Relaxed structures from a DFT study of interstitial O near the interface of Si4O5N2 on Si(001)

They can include metastable forms and reference structures, such as a clean host or a free molecule. Learned potentials proposed many of the starting structures, and made any amorphous part.

A periodic cell (H6N22O55Si154, charge -2), relaxed in r2SCAN:
237
Lattice="11.5491 0 0 0 11.5491 0 -0.5436 -0.5228 28.8671" pbc="T T T"
O 0.413 11.405 0.301
O 3.32 11.362 0.302
Si 10.317 11.466 0.477
Si 2.225 3.63 0.625
Si 9.351 3.927 0.584
O 5.175 6.075 0.575
Si 4.61 7.594 0.597
Si 4.968 11.292 0.565
Si 5.246 3.341 0.84
Si 9.582 7.569 0.877
Si 2.307 7.642 0.953
Si 1.866 11.399 1.099
Si 9.585 1.843 1.794
O 5.583 8.123 1.799
Si 9.578 9.636 1.949
Si 5.515 5.306 2.023
Si 1.83 5.589 1.998
Si 5.51 1.487 2.111
Si 1.854 1.881 2.2
Si 9.456 5.648 2.169
Si 5.557 9.712 2.247
Si 1.838 9.458 2.343
Si 7.606 1.756 3.244
Si 11.373 1.888 3.394
Si 11.442 5.605 3.414
Si 7.455 5.679 3.371
Si 7.635 9.691 3.369
Si 3.681 5.607 3.487
Si 11.362 9.487 3.496
Si 3.713 1.756 3.602
Si 3.708 9.596 3.707
Si 7.524 3.701 4.693
Si 7.512 7.652 4.695
Si 11.379 -0.075 4.771
Si 7.594 -0.033 4.803
Si 11.395 3.734 4.839
Si 11.373 7.533 4.806
Si 3.714 3.718 4.89
Si 3.712 7.549 4.862
Si 3.648 -0.074 5.026
Si 9.426 3.719 6.146
Si 9.417 7.553 6.13
Si 1.679 -0.1 6.243
Si 5.663 -0.105 6.204
Si 9.485 -0.092 6.182
Si 1.759 3.699 6.221
Si 5.663 3.7 6.186
Si 1.747 7.554 6.182
Si 5.651 7.576 6.176
Si 5.649 5.64 7.544
Si 9.416 5.64 7.534
Si 1.709 9.488 7.533
Si 5.616 9.498 7.545
Si 9.443 9.492 7.509
Si 1.726 1.794 7.603
Si 5.63 1.786 7.574
Si 9.453 1.806 7.561
Si 1.746 5.638 7.57
Si 3.681 1.753 8.912
Si 7.531 1.759 8.941
Si 3.695 5.631 8.912
Si 11.35 5.628 8.922
Si 3.646 9.494 8.869
Si 7.531 9.489 8.911
Si 11.354 9.484 8.903
Si 11.362 1.777 8.953
Si 7.527 5.625 8.951
Si -0.187 -0.168 10.314
Si 3.647 -0.174 10.282
Si 7.508 -0.165 10.326
Si -0.189 3.688 10.296
Si 3.671 3.67 10.259
Si 7.504 3.673 10.287
Si -0.188 7.579 10.272
Si 3.646 7.59 10.256
Si 7.514 7.576 10.285
Si 1.757 3.637 11.638
Si 9.422 3.619 11.629
Si 5.57 3.659 11.644
Si 5.561 7.639 11.621
Si 9.446 7.588 11.634
Si 1.749 -0.196 11.692
Si 5.542 -0.185 11.673
Si 9.441 -0.178 11.69
Si 1.729 7.542 11.66
Si 9.458 5.592 12.85
Si 5.498 5.67 12.862
Si 5.52 1.723 13.039
Si 1.729 5.562 12.967
Si 1.722 1.728 13.063
Si 9.421 1.727 13.073
Si 1.772 9.434 13.099
Si 5.58 9.494 13.131
Si 9.426 9.467 13.09
Si 7.483 5.734 14.044
Si -0.237 5.402 14.26
Si 3.651 5.642 14.335
Si 7.443 1.666 14.39
Si -0.184 9.387 14.433
Si -0.197 1.655 14.456
Si 3.624 1.754 14.473
Si 7.525 9.584 14.529
Si 3.674 9.418 14.559
Si 7.286 3.807 15.274
Si -0.163 7.315 15.554
Si 7.482 7.497 15.597
Si 11.246 3.561 15.837
Si 3.552 3.764 15.76
Si -0.2 -0.272 15.853
Si 3.644 -0.16 15.874
Si 3.673 7.427 15.923
Si 7.576 -0.068 16.081
Si 9.014 3.775 16.748
Si 5.579 4.38 16.791
Si 9.432 7 16.778
Si 5.738 6.734 16.962
Si 1.615 6.841 17.014
Si 1.643 4.3 17.106
Si 1.687 0.002 17.19
H 1.69 1.5 17.206
Si 5.513 -0.129 17.333
N 9.237 5.339 17.403
Si 9.641 -0.101 17.511
O 8.238 2.658 17.748
O 5.26 10.016 18.205
O 5.993 3.861 18.322
O 1.273 7.797 18.299
N 9.722 7.536 18.392
O 9.398 10.105 18.362
N 5.594 1.244 18.453
O 1.895 3.536 18.536
O 6.257 6.857 18.51
O 10.176 0.999 18.619
Si 6.845 2.504 18.608
Si 9.677 5.919 18.944
O 11.117 5.339 19.41
Si 9.386 8.858 19.415
Si 1.745 -0.257 19.601
O 3.329 8.563 19.581
Si 4.348 9.825 19.577
N 3.496 -0.217 19.689
Si 4.481 1.204 19.829
Si 1.699 8.296 19.802
Si 7.129 6.983 19.887
N 0.977 1.333 20.034
Si 1.856 2.874 20.037
N 7.758 8.591 19.956
O 7.372 2.267 20.105
N 8.47 5.831 20.126
Si 10.796 1.148 20.156
N 1.102 9.836 20.312
N 3.447 2.44 20.553
O 7.492 -0.355 20.717
O 1.337 6.926 20.698
O 10.351 8.919 20.683
Si 0.417 5.545 20.796
O 5.381 9.598 20.795
O 10.104 2.411 20.929
O 1.281 4.14 20.947
H 6.135 6.748 20.935
O 10.453 -0.146 21.021
Si 6.992 9.679 21.01
Si 7.028 1.118 21.227
N 5.351 1.113 21.36
Si 9 5.545 21.742
Si -0.292 10.089 21.661
N 10.735 5.635 22.002
Si 3.896 1.636 22.108
H 2.93 0.557 22.212
O 8.538 4.073 22.247
Si 9.219 2.603 22.295
O 7.976 1.556 22.458
O 8.122 6.655 22.538
O 7.314 9.252 22.546
O 0.931 11.005 22.544
O 10.555 9.593 23.083
O 5.688 7.399 23.341
Si 7.269 7.81 23.272
O 4.038 2.194 23.642
O 10.156 2.437 23.588
Si 11.082 5.953 23.67
O -0.248 7.491 23.922
H 1.112 4.22 24.016
Si 1.156 -0.426 24.13
O 3.29 8.143 24.246
H 7.085 4.45 24.307
N 0.931 5.173 24.301
O 9.683 5.54 24.419
O 2.667 0.082 24.496
Si 4.74 7.549 24.643
Si 10.909 8.943 24.651
O 0.201 0.731 24.794
Si 3.703 1.212 24.942
N 7.892 7.797 24.864
N 0.95 9.611 24.896
Si 10.531 1.745 25.003
N 7.147 5.007 25.148
Si 8.441 6.133 25.269
O 5.059 0.482 25.435
O 4.64 6.081 25.378
Si 2.177 8.581 25.387
O 9.813 9.992 25.384
O 9.262 1.004 25.681
N 5.425 8.673 25.764
Si 1.387 5.591 25.919
O 10.948 2.954 25.991
O 1.825 7.129 26.032
Si 7.115 8.897 25.975
N 7.317 10.618 26.011
O 3.102 2.104 26.149
Si 5.787 5.211 26.158
Si 8.971 11.044 26.207
O 10.826 7.996 26.252
O 2.552 4.615 26.51
O 2.963 9.39 26.563
Si 6.012 -0.005 26.659
N 5.169 3.743 26.825
N 8.912 6.201 26.893
N 0.044 5.402 26.992
Si 3.468 3.406 27.052
Si 4.457 9.153 27.083
Si 10.51 6.758 27.19
Si -0.372 3.783 27.346
O 6.565 1.337 27.402
O 6.336 6.093 27.419
O 7.491 8.44 27.5
N 5.098 10.593 27.825
O 9.23 11.033 27.835
Si 6.142 2.816 27.948
Si 7.688 6.859 27.882
O 0.777 2.966 28.155
O 4.4 7.962 28.178
O 9.973 3.714 28.397
O 7.491 3.525 28.492
H 1.273 7.355 28.454
N 3.241 3.048 28.759
O 10.426 7.099 28.821

A periodic cell (H6N22O55Si154), relaxed in r2SCAN:
237
Lattice="11.5491 0 0 0 11.5491 0 -0.5436 -0.5228 28.8671" pbc="T T T"
O 10.941 7.369 0.057
O 0.389 11.34 0.297
O 3.3 11.309 0.333
Si 10.296 11.423 0.522
Si 9.367 3.829 0.599
O 5.151 5.993 0.588
Si 4.573 7.508 0.638
Si 4.942 11.231 0.63
Si 2.263 3.503 0.664
Si 5.304 3.245 0.89
Si 9.525 7.454 0.956
Si 2.282 7.558 1.029
Si 1.839 11.328 1.123
Si 9.583 1.78 1.847
O 5.578 8.055 1.802
Si 5.506 5.236 2.045
Si 1.827 5.486 2.019
Si 9.563 9.568 1.956
Si 5.529 1.408 2.171
Si 1.845 1.797 2.244
Si 9.423 5.535 2.213
Si 5.542 9.638 2.275
Si 1.821 9.399 2.38
Si 7.613 1.698 3.294
Si 11.371 1.845 3.435
Si 11.435 5.541 3.427
Si 7.429 5.614 3.405
Si 7.624 9.637 3.384
Si 3.674 5.545 3.508
Si 11.344 9.441 3.515
Si 3.714 1.707 3.633
Si 3.698 9.548 3.732
Si 7.513 3.651 4.727
Si 7.511 7.604 4.708
Si 11.368 7.484 4.81
Si 11.373 11.43 4.792
Si 7.601 11.457 4.83
Si 3.71 3.672 4.915
Si 11.389 3.696 4.868
Si 3.706 7.499 4.873
Si 3.652 11.428 5.049
Si 9.418 7.522 6.136
Si 1.756 3.676 6.239
Si 5.656 3.669 6.21
Si 9.421 3.694 6.165
Si 1.743 7.525 6.186
Si 5.647 7.548 6.182
Si 5.667 11.414 6.22
Si 9.489 11.424 6.203
Si 1.678 11.422 6.254
Si 9.419 5.622 7.541
Si 1.711 9.464 7.536
Si 9.451 9.464 7.516
Si 1.726 1.772 7.608
Si 5.63 1.761 7.585
Si 9.455 1.784 7.567
Si 1.746 5.622 7.578
Si 5.649 5.62 7.55
Si 5.619 9.473 7.551
Si 3.681 1.751 8.913
Si 7.535 1.754 8.938
Si 3.697 5.631 8.914
Si 7.531 5.627 8.947
Si 11.353 5.628 8.924
Si 3.648 9.491 8.868
Si 7.538 9.483 8.908
Si 11.36 9.478 8.906
Si 11.364 1.775 8.953
Si -0.182 -0.163 10.306
Si 3.652 -0.169 10.275
Si 7.517 -0.163 10.314
Si -0.183 3.692 10.288
Si 3.677 3.674 10.255
Si 7.514 3.678 10.27
Si -0.18 7.583 10.272
Si 3.654 7.594 10.252
Si 7.524 7.58 10.279
Si 9.427 3.643 11.61
Si 1.76 3.658 11.628
Si 5.589 3.685 11.622
Si 9.454 7.608 11.627
Si 5.574 7.662 11.605
Si 1.754 -0.167 11.679
Si 5.554 -0.159 11.652
Si 9.447 -0.153 11.676
Si 1.739 7.561 11.651
Si 9.464 5.613 12.834
Si 5.522 5.696 12.838
Si 5.545 1.758 13.007
Si 1.738 5.587 12.954
Si 1.729 1.758 13.054
Si 9.427 1.763 13.05
Si 1.787 9.468 13.071
Si 5.599 9.53 13.102
Si 9.433 9.5 13.07
Si 7.499 5.779 14.033
Si -0.233 5.44 14.24
Si 3.675 5.673 14.294
Si -0.203 1.714 14.437
Si 7.459 1.725 14.372
Si 3.656 1.818 14.429
Si -0.169 9.429 14.393
Si 3.694 9.47 14.515
Si 7.535 9.638 14.506
Si 7.296 3.859 15.27
Si -0.154 7.37 15.512
Si 7.499 7.561 15.573
Si 3.587 3.814 15.739
Si -0.21 -0.229 15.808
Si 3.712 -0.092 15.811
Si -0.289 3.62 15.831
Si 3.702 7.48 15.847
Si 7.594 -0.005 16.057
Si 9.032 3.863 16.729
Si 5.597 4.455 16.79
Si 9.453 7.1 16.757
Si 5.738 6.811 16.918
Si 1.656 6.89 16.909
Si 1.723 0.19 17.017
H 1.708 1.689 17.02
Si 1.678 4.38 17.059
Si 5.549 -0.026 17.313
N 9.232 5.442 17.373
Si 9.65 -0.031 17.475
O 8.272 2.774 17.775
O 1.338 7.881 18.189
O 5.326 10.127 18.213
O 6.014 3.971 18.341
N 5.614 1.361 18.43
N 9.725 7.634 18.408
O 10.203 1.128 18.533
O 1.966 3.714 18.541
O 6.204 7.017 18.482
O 9.437 10.238 18.453
Si 6.871 2.613 18.605
Si 9.63 6 18.916
Si 1.808 -0.035 19.352
O 11.065 5.417 19.404
Si 9.348 8.94 19.417
N 3.522 -0.087 19.62
O 3.369 8.683 19.557
Si 4.386 9.953 19.552
Si 1.757 8.395 19.657
Si 4.502 1.338 19.796
N 1.006 1.502 19.945
Si 7.064 7.075 19.853
Si 10.829 1.337 20.037
Si 1.88 3.056 20.027
N 7.758 8.664 20.007
N 1.137 10.009 20.028
O 7.377 2.324 20.107
N 8.379 5.897 20.064
N 3.442 2.542 20.58
O 1.288 7.113 20.626
O 7.518 -0.3 20.804
Si 0.372 5.717 20.762
O 10.335 9.043 20.755
O 5.37 9.709 20.812
O 10.557 0.008 20.908
O 10.115 2.514 20.905
O 1.258 4.32 20.943
H 6.077 6.854 20.91
Si 6.976 9.745 21.065
Si 7.016 1.19 21.233
Si -0.138 10.214 21.17
N 5.335 1.176 21.344
Si 8.913 5.633 21.663
N 10.623 5.959 21.906
H 2.871 0.539 22.106
Si 3.849 1.63 22.082
O 8.585 4.157 22.227
Si 9.224 2.673 22.276
O 7.968 1.651 22.456
O 8.033 6.675 22.538
O 7.277 9.267 22.598
O 0.548 10.425 22.639
Si 7.192 7.815 23.311
O 5.611 7.414 23.369
Si 10.806 6.503 23.512
O 10.131 2.458 23.585
O 3.939 2.071 23.652
O 10.494 8.072 23.8
O 0.838 6.383 23.915
H 2.218 4.975 23.957
Si 0.996 10.909 24.148
H 7.075 4.413 24.276
O 2.484 -0.016 24.401
O 9.742 5.689 24.435
O 3.215 8.03 24.355
N 1.352 5.13 24.463
O 0 0.536 24.631
Si 4.7 7.474 24.706
Si 3.564 1.087 24.934
N 7.809 7.749 24.911
Si 10.452 1.671 24.957
N 7.156 4.935 25.138
N 0.856 9.456 25.054
Si 10.834 8.816 25.219
Si 8.407 6.101 25.287
O 4.635 5.968 25.366
O 4.888 0.311 25.459
Si 2.167 8.482 25.534
O 9.774 9.981 25.503
O 9.154 0.957 25.621
N 5.362 8.595 25.832
O 10.984 2.753 26.019
Si 7.043 8.824 26.038
N 7.241 10.548 26.036
O 3.027 2.039 26.131
Si 5.785 5.104 26.166
Si 1.513 5.529 26.152
O 1.86 7.093 26.318
Si 8.853 11.059 26.283
O 10.866 7.805 26.471
O 2.937 9.415 26.605
Si 5.909 -0.089 26.674
N 5.186 3.626 26.829
O 2.638 4.567 26.766
N 8.878 6.108 26.916
N 0.048 5.227 26.993
Si 3.502 3.258 27.124
Si 4.412 9.097 27.161
Si 10.476 6.486 27.333
O 6.518 1.251 27.353
Si -0.33 3.588 27.369
O 6.314 6.013 27.413
O 7.477 8.358 27.54
O 9.175 -0.488 27.877
Si 7.654 6.771 27.931
N 5.075 10.519 27.884
Si 6.168 2.725 27.965
O 0.841 2.818 28.165
O 4.319 7.873 28.199
O 7.549 3.413 28.44
O 10.021 3.59 28.425
H 1.214 7.291 28.548
N 3.29 2.864 28.808

A periodic cell (H6N22O55Si154), relaxed in r2SCAN:
237
Lattice="11.5491 0 0 0 11.5491 0 -0.5436 -0.5228 28.8671" pbc="T T T"
O 10.954 7.346 0.195
O 0.429 11.377 0.311
O 3.337 11.356 0.327
Si 10.335 11.449 0.51
Si 9.343 3.9 0.619
O 5.196 6.06 0.604
Si 4.979 11.291 0.633
Si 2.213 3.6 0.651
Si 4.614 7.571 0.653
Si 5.235 3.327 0.87
Si 9.503 7.489 1.023
Si 2.309 7.617 1.006
Si 1.879 11.379 1.125
Si 9.582 1.818 1.818
O 5.579 8.104 1.854
Si 1.805 5.559 2.018
Si 9.573 9.616 1.973
Si 5.501 5.282 2.06
Si 5.506 1.484 2.152
Si 1.852 1.859 2.224
Si 9.398 5.566 2.264
Si 5.556 9.696 2.297
Si 1.841 9.444 2.374
Si 7.604 1.739 3.271
Si 11.371 1.874 3.413
Si 7.407 5.635 3.442
Si 11.426 5.585 3.441
Si 7.635 9.675 3.398
Si 3.659 5.582 3.506
Si 11.361 9.472 3.514
Si 3.704 1.744 3.631
Si 3.704 9.583 3.741
Si 7.506 3.664 4.74
Si 7.506 7.635 4.718
Si 7.592 -0.049 4.825
Si 11.366 7.519 4.819
Si 11.373 11.461 4.782
Si 3.704 3.703 4.914
Si 11.388 3.717 4.859
Si 3.703 7.529 4.875
Si 3.642 -0.086 5.049
Si 9.414 7.539 6.14
Si 9.486 -0.104 6.193
Si 1.75 3.686 6.236
Si 5.646 3.675 6.214
Si 9.422 3.704 6.163
Si 1.741 7.541 6.189
Si 5.642 7.561 6.186
Si 5.659 11.429 6.217
Si 1.669 -0.112 6.253
Si 5.645 5.627 7.548
Si 9.417 5.63 7.538
Si 1.704 9.476 7.534
Si 5.61 9.483 7.548
Si 9.442 9.48 7.511
Si 1.718 1.78 7.608
Si 5.62 1.765 7.587
Si 9.453 1.792 7.568
Si 1.74 5.629 7.573
Si 3.671 1.737 8.91
Si 7.53 1.747 8.935
Si 3.691 5.623 8.906
Si 7.527 5.62 8.943
Si 11.349 5.622 8.921
Si 3.64 9.485 8.865
Si 7.53 9.479 8.904
Si 11.351 9.475 8.901
Si 11.359 1.768 8.955
Si 3.667 3.66 10.239
Si 3.646 7.582 10.244
Si -0.189 -0.176 10.306
Si 3.643 -0.185 10.274
Si 7.509 -0.174 10.312
Si -0.189 3.682 10.286
Si 7.507 3.666 10.264
Si -0.188 7.574 10.268
Si 7.517 7.569 10.273
Si 5.545 -0.188 11.649
Si 1.759 3.631 11.619
Si 9.419 3.619 11.604
Si 5.573 3.657 11.604
Si 1.733 7.534 11.646
Si 5.564 7.636 11.599
Si 9.445 7.584 11.621
Si 1.747 -0.201 11.678
Si 9.438 -0.181 11.673
Si 9.455 5.585 12.827
Si 5.5 5.66 12.821
Si 1.734 5.553 12.944
Si 1.726 1.725 13.041
Si 5.53 1.731 12.992
Si 9.42 1.732 13.041
Si 1.779 9.43 13.074
Si 5.587 9.495 13.101
Si 9.422 9.467 13.067
Si 7.475 5.725 14.008
Si -0.236 5.385 14.225
Si 7.442 1.689 14.347
Si 3.666 5.632 14.294
Si -0.203 1.664 14.418
Si 3.647 1.771 14.422
Si -0.181 9.373 14.39
Si 3.686 9.423 14.523
Si 7.523 9.588 14.505
Si 7.292 3.814 15.26
Si -0.171 7.303 15.505
Si 7.459 7.491 15.551
Si 3.574 3.762 15.729
Si -0.208 -0.278 15.79
Si 3.701 -0.137 15.813
Si -0.295 3.557 15.818
Si 3.69 7.429 15.86
Si 7.566 -0.035 16.028
Si 9.026 3.772 16.727
Si 9.408 6.969 16.693
Si 5.586 4.389 16.774
Si 5.727 6.735 16.933
Si 1.637 6.822 16.908
Si 1.715 0.14 17.023
H 1.695 1.638 17.024
Si 1.667 4.318 17.055
Si 5.534 -0.075 17.323
Si 9.62 -0.054 17.411
N 9.239 5.335 17.397
O 8.246 2.673 17.747
O 1.334 7.782 18.212
O 5.31 10.083 18.229
O 6.008 3.906 18.323
N 9.636 7.571 18.302
O 9.33 10.202 18.353
O 10.206 1.068 18.493
N 5.598 1.299 18.452
O 1.95 3.66 18.543
O 6.215 6.863 18.5
Si 6.855 2.548 18.601
Si 9.637 5.97 18.918
Si 9.209 8.875 19.259
Si 1.797 -0.097 19.363
O 11.081 5.455 19.452
O 3.377 8.63 19.559
Si 4.378 9.91 19.575
N 3.505 -0.141 19.661
Si 1.774 8.322 19.663
Si 4.493 1.282 19.825
N 1.004 1.441 19.937
Si 7.063 6.995 19.879
N 7.658 8.628 19.93
Si 10.83 1.264 20
Si 1.881 2.996 20.029
N 1.112 9.927 19.997
O 7.378 2.297 20.103
N 8.454 5.905 20.133
N 3.444 2.501 20.59
O 10.22 8.888 20.552
O 1.34 7.061 20.665
O 7.51 -0.329 20.773
O 10.543 -0.093 20.827
Si 0.411 5.68 20.807
O 5.35 9.69 20.848
O 10.127 2.434 20.879
H 6.092 6.762 20.948
O 1.268 4.257 20.953
Si 6.963 9.716 21.04
Si -0.284 10.032 20.982
Si 7.032 1.162 21.232
N 5.35 1.154 21.364
Si 9.015 5.628 21.739
N 10.75 5.875 22.046
Si 3.888 1.651 22.12
H 2.906 0.572 22.218
O 8.661 4.124 22.228
Si 9.267 2.628 22.264
O 8.001 1.617 22.447
O 8.095 6.669 22.572
O 7.345 9.251 22.557
O 0.044 9.791 22.583
O 1.086 10.834 22.758
Si 7.257 7.822 23.319
O 5.669 7.447 23.382
O 10.223 2.385 23.543
O 4.026 2.156 23.673
Si 10.995 6.153 23.741
H 1.278 4.682 23.785
O 10.88 7.716 24.177
N 0.898 5.446 24.328
O 3.277 8.139 24.349
H 7.123 4.411 24.382
Si 1.187 11.073 24.41
O 9.666 5.534 24.459
O 2.691 0.043 24.617
Si 4.751 7.554 24.709
O 0.174 0.681 24.876
N 7.878 7.791 24.917
Si 3.741 1.206 25
Si 10.515 1.743 24.997
N 7.156 4.999 25.203
N 0.94 9.568 25.159
Si 8.435 6.13 25.332
O 4.648 6.079 25.414
Si 10.972 8.815 25.368
O 9.843 9.969 25.42
O 5.093 0.468 25.471
O 9.239 0.971 25.62
Si 2.25 8.558 25.55
N 5.43 8.675 25.826
O 10.917 2.938 25.992
Si 1.387 5.604 25.981
Si 7.112 8.882 26.037
N 7.331 10.602 26.045
O 3.118 2.086 26.192
Si 5.79 5.203 26.204
O 1.821 7.141 26.195
Si 8.959 11.055 26.249
O 2.545 4.581 26.464
Si 6.032 -0.006 26.715
O 3.014 9.414 26.677
O 10.929 8.031 26.786
N 5.167 3.74 26.855
N 0.048 5.342 27.035
N 8.932 6.23 26.952
Si 3.468 3.401 27.086
Si 4.514 9.152 27.184
O 6.597 1.345 27.419
Si -0.372 3.711 27.379
O 6.35 6.103 27.443
Si 10.513 6.606 27.451
O 7.509 8.442 27.557
O 9.282 -0.503 27.84
N 5.148 10.595 27.893
Si 6.143 2.814 27.988
Si 7.685 6.86 27.96
O 0.783 2.894 28.156
O 4.437 7.938 28.234
O 9.97 3.688 28.422
O 7.493 3.534 28.512
H 1.252 7.343 28.517
N 3.232 3.057 28.781

A periodic cell (H6N22O55Si154), relaxed in r2SCAN:
237
Lattice="11.5491 0 0 0 11.5491 0 -0.5436 -0.5228 28.8671" pbc="T T T"
O 10.975 7.332 0.225
O 3.225 11.269 0.248
O 0.332 11.345 0.278
Si 4.868 11.188 0.539
Si 10.245 11.442 0.52
Si 2.204 3.526 0.625
Si 9.322 3.831 0.649
O 5.094 5.989 0.574
Si 4.538 7.511 0.594
Si 5.215 3.264 0.873
Si 9.514 7.455 1.045
Si 2.251 7.574 1.013
Si 1.789 11.326 1.085
O 5.597 8.079 1.699
Si 9.559 1.784 1.869
Si 5.447 5.245 2.037
Si 1.77 5.501 1.999
Si 9.524 9.593 1.975
Si 5.457 1.389 2.102
Si 1.819 1.801 2.206
Si 5.507 9.643 2.219
Si 9.339 5.528 2.271
Si 1.78 9.412 2.364
Si 7.548 1.707 3.261
Si 11.359 1.849 3.433
Si 11.39 5.548 3.429
Si 7.348 5.627 3.433
Si 7.573 9.656 3.375
Si 3.619 5.55 3.495
Si 11.315 9.461 3.52
Si 3.68 1.696 3.607
Si 3.672 9.545 3.697
Si 7.468 3.65 4.724
Si 7.465 7.627 4.711
Si 7.561 -0.071 4.817
Si 11.337 7.496 4.807
Si 11.36 11.443 4.798
Si 3.685 3.668 4.894
Si 11.373 3.701 4.867
Si 3.675 7.507 4.859
Si 3.631 11.423 5.029
Si 9.387 7.54 6.13
Si 9.462 -0.105 6.189
Si 1.742 3.682 6.233
Si 5.622 3.674 6.208
Si 9.395 3.702 6.151
Si 1.718 7.54 6.18
Si 5.611 7.566 6.184
Si 5.638 11.428 6.216
Si 1.668 11.429 6.253
Si 5.631 5.633 7.544
Si 9.403 5.634 7.53
Si 1.7 9.476 7.537
Si 9.433 9.484 7.508
Si 1.721 1.782 7.608
Si 5.611 1.772 7.587
Si 9.44 1.799 7.564
Si 1.738 5.634 7.57
Si 5.6 9.49 7.553
Si 3.672 1.768 8.921
Si 7.524 1.772 8.938
Si 11.356 1.79 8.949
Si 3.687 5.648 8.912
Si 7.52 5.642 8.941
Si 11.344 5.643 8.914
Si 3.637 9.51 8.874
Si 7.526 9.502 8.905
Si 11.347 9.497 8.902
Si -0.18 -0.145 10.308
Si 3.655 -0.15 10.283
Si 7.517 -0.144 10.315
Si -0.179 3.71 10.286
Si 3.679 3.695 10.258
Si 7.514 3.697 10.271
Si -0.179 7.598 10.266
Si 3.656 7.612 10.252
Si 7.525 7.596 10.274
Si 1.767 3.682 11.633
Si 5.592 3.71 11.626
Si 9.433 3.667 11.611
Si 1.744 7.58 11.65
Si 9.458 7.626 11.622
Si 5.579 7.684 11.605
Si 1.761 -0.146 11.684
Si 5.561 -0.136 11.661
Si 9.451 -0.132 11.678
Si 9.48 5.638 12.84
Si 5.535 5.723 12.845
Si 5.562 1.787 13.015
Si 1.758 5.612 12.961
Si 1.748 1.781 13.058
Si 9.443 1.786 13.051
Si 1.808 9.486 13.072
Si 5.615 9.549 13.107
Si 9.448 9.517 13.067
Si 7.513 5.809 14.038
Si -0.21 5.471 14.246
Si 3.697 5.705 14.312
Si -0.182 1.738 14.437
Si 3.676 1.84 14.44
Si 7.481 1.765 14.378
Si -0.147 9.452 14.387
Si 3.716 9.486 14.527
Si 7.557 9.657 14.509
Si 7.332 3.9 15.289
Si -0.113 7.402 15.518
Si 7.53 7.584 15.588
Si 3.62 3.841 15.749
Si -0.177 -0.21 15.803
Si 3.741 -0.075 15.82
Si -0.255 3.647 15.829
Si 3.742 7.506 15.882
Si 7.626 0.023 16.045
Si 9.084 3.912 16.739
Si 5.629 4.479 16.811
Si 9.498 7.14 16.762
Si 1.687 6.927 16.938
Si 1.752 0.202 17.027
H 1.734 1.701 17.031
Si 5.793 6.831 16.963
Si 1.709 4.412 17.059
Si 5.593 -0.012 17.311
N 9.328 5.481 17.397
Si 9.685 0.013 17.459
O 8.314 2.816 17.767
O 1.371 7.899 18.235
O 5.39 10.148 18.226
N 5.662 1.381 18.417
O 6.051 3.986 18.359
N 9.789 7.699 18.4
O 10.262 1.213 18.463
O 1.993 3.74 18.538
O 6.312 7.001 18.518
O 9.453 10.3 18.46
Si 6.919 2.63 18.598
Si 9.752 6.066 18.927
Si 1.857 -0.013 19.366
Si 9.389 8.994 19.419
O -0.366 5.507 19.451
N 3.575 -0.065 19.612
O 3.424 8.715 19.556
Si 4.446 9.977 19.563
Si 1.816 8.427 19.695
Si 4.556 1.358 19.783
N 1.05 1.532 19.946
Si 7.18 7.079 19.892
Si 10.864 1.398 19.983
Si 1.945 3.074 20.02
N 7.813 8.692 20.034
O 7.447 2.31 20.085
N 8.545 5.958 20.102
N 1.196 10.041 20.076
N 3.503 2.561 20.559
O 1.4 7.146 20.683
O 10.524 0.036 20.755
Si 0.502 5.743 20.813
O 10.378 9.083 20.761
O 5.418 9.724 20.834
O 7.569 -0.296 20.857
O 10.172 2.556 20.901
O 1.376 4.337 20.963
H 6.213 6.817 20.957
Si 7.021 9.751 21.107
Si -0.135 10.3 21.145
Si 7.066 1.204 21.231
N 5.388 1.2 21.331
Si 9.11 5.684 21.696
N 10.831 5.884 22.04
H 2.935 0.557 22.08
Si 3.903 1.655 22.066
O 8.629 4.223 22.188
Si 9.246 2.736 22.251
O 7.999 1.707 22.448
O 8.339 6.815 22.53
O 7.312 9.274 22.649
O 0.426 10.712 22.615
Si 7.39 7.806 23.337
O 5.893 7.175 23.355
O 3.972 2.098 23.637
O 10.1 2.551 23.6
H 1.443 4.902 23.672
Si 10.999 6.151 23.746
Si 0.878 -0.403 24.126
O 3.487 7.605 24.148
O 1.461 8.883 24.143
O 10.756 7.718 24.169
O 2.418 0.079 24.326
N 0.876 5.407 24.34
H 7.21 4.322 24.427
O 9.707 5.478 24.475
O -0.002 0.781 24.747
Si 4.954 7.237 24.659
Si 3.563 1.081 24.887
Si 10.332 1.796 25.003
N 7.942 7.716 24.96
N 0.614 9.726 25.024
Si 2.445 8.201 25.22
N 7.28 4.84 25.294
O 4.873 0.248 25.364
O 4.788 5.811 25.409
Si 8.49 6.045 25.376
Si 10.796 8.785 25.392
O 9.074 0.946 25.578
O 9.671 9.915 25.57
N 5.449 8.45 25.781
Si 1.397 5.499 25.983
N 7.201 10.514 26.03
O 3.064 1.956 26.146
O 10.717 2.9 26.099
Si 7.097 8.781 26.052
O 1.91 7.018 26.174
Si 5.895 5.007 26.276
O 3.016 9.291 26.26
Si 8.789 11.067 26.29
O 2.548 4.454 26.426
Si 5.841 -0.146 26.622
O 10.964 7.971 26.78
N 5.178 3.575 26.864
Si 3.462 3.263 27.044
N 8.968 6.179 26.996
Si 4.404 8.997 27.027
N 0.067 5.288 27.056
O 6.413 1.172 27.368
Si -0.412 3.677 27.435
O 6.395 5.942 27.522
Si 10.548 6.566 27.485
O 7.468 8.357 27.582
N 4.983 10.436 27.787
O 9.113 -0.425 27.883
Si 6.125 2.647 27.999
Si 7.702 6.784 27.995
O 0.762 2.818 28.135
O 4.21 7.812 28.096
O 7.55 3.283 28.429
H 1.238 7.311 28.509
O 10.016 3.74 28.573
N 3.223 2.947 28.748
